Relaxed point defects in InGa7Sb8 (F-43m)

Each is one defect in a periodic cell, named by the atoms that it adds and removes. Nearby atoms may have rearranged, and its site needn't be the most stable one. Unless it was free, the lattice is the bulk crystal's, which may come from another functional.

One interstitial F atom (FGa28In4Sb32), relaxed in r2SCAN with the lattice free:
65
Lattice="-0.0037 -0.0191 -12.3735 12.3795 -0.0037 0.0037 12.3795 -12.3963 -12.3889" pbc="T T T"
Ga 15.466 -12.406 -21.679
Ga 21.658 -12.412 -21.676
Sb 20.167 -10.821 -20.167
Sb 13.926 -10.857 -20.131
Ga 12.376 -12.404 -18.583
Ga 9.279 -9.307 -18.579
Ga 15.466 -9.308 -18.582
Sb 23.195 -10.874 -17.036
Sb 16.989 -10.805 -17.012
Sb 7.736 -7.751 -17.033
Sb 13.975 -7.828 -16.966
Ga 15.47 -12.366 -15.506
Ga 12.358 -9.323 -15.494
Ga 18.571 -9.322 -15.487
Ga 9.335 -6.224 -15.508
Ga 15.492 -6.2 -15.483
Ga 5.908 -3.41 -15.185
Sb 20.143 -10.851 -13.952
Sb 13.976 -10.787 -13.997
Sb 16.976 -7.832 -14.001
F 4.78 -4.576 -14.019
Sb 7.921 -4.631 -13.964
Sb 10.847 -7.765 -13.936
Sb 13.931 -4.658 -13.937
In 6.152 -6.139 -12.456
In 12.392 -12.39 -12.384
Ga 18.582 -12.357 -12.391
Ga 9.27 -9.282 -12.388
Ga 15.481 -9.303 -12.396
Ga 12.383 -6.195 -12.4
Ga 3.112 -3.108 -12.399
Ga 9.335 -3.087 -12.371
Sb 13.935 -7.743 -10.852
Sb 10.779 -10.783 -10.801
Sb 17.025 -10.838 -10.839
Sb 20.134 -7.786 -10.809
Sb 10.847 -4.659 -10.83
Sb 4.596 -4.59 -10.766
Sb 7.736 -1.562 -10.844
Sb 13.975 -1.629 -10.766
Ga 12.382 -9.29 -9.305
Ga 18.573 -9.302 -9.293
Ga 9.27 -6.207 -9.313
Ga 15.481 -6.199 -9.292
Ga 6.191 -3.104 -9.277
Ga 12.358 -3.1 -9.272
Sb 10.779 -7.794 -7.812
Sb 17.025 -7.756 -7.757
Sb 13.976 -4.598 -7.808
Sb 4.61 -1.579 -7.794
Sb 7.763 -4.639 -7.748
Sb 10.816 -1.555 -7.724
Ga 6.203 -6.2 -6.241
In 12.392 -6.21 -6.205
Ga 3.091 -3.085 -6.233
Ga 9.238 -3.054 -6.151
In 6.252 -0.066 -6.137
Sb 16.993 -4.684 -4.744
Sb 1.556 -1.55 -4.652
Sb 10.799 -4.581 -4.63
Sb 7.685 -1.739 -4.463
Ga 12.382 -3.105 -3.098
Ga 9.238 -0.051 -3.148
Sb 10.799 -1.572 -1.621
Sb 4.613 -1.455 -1.522
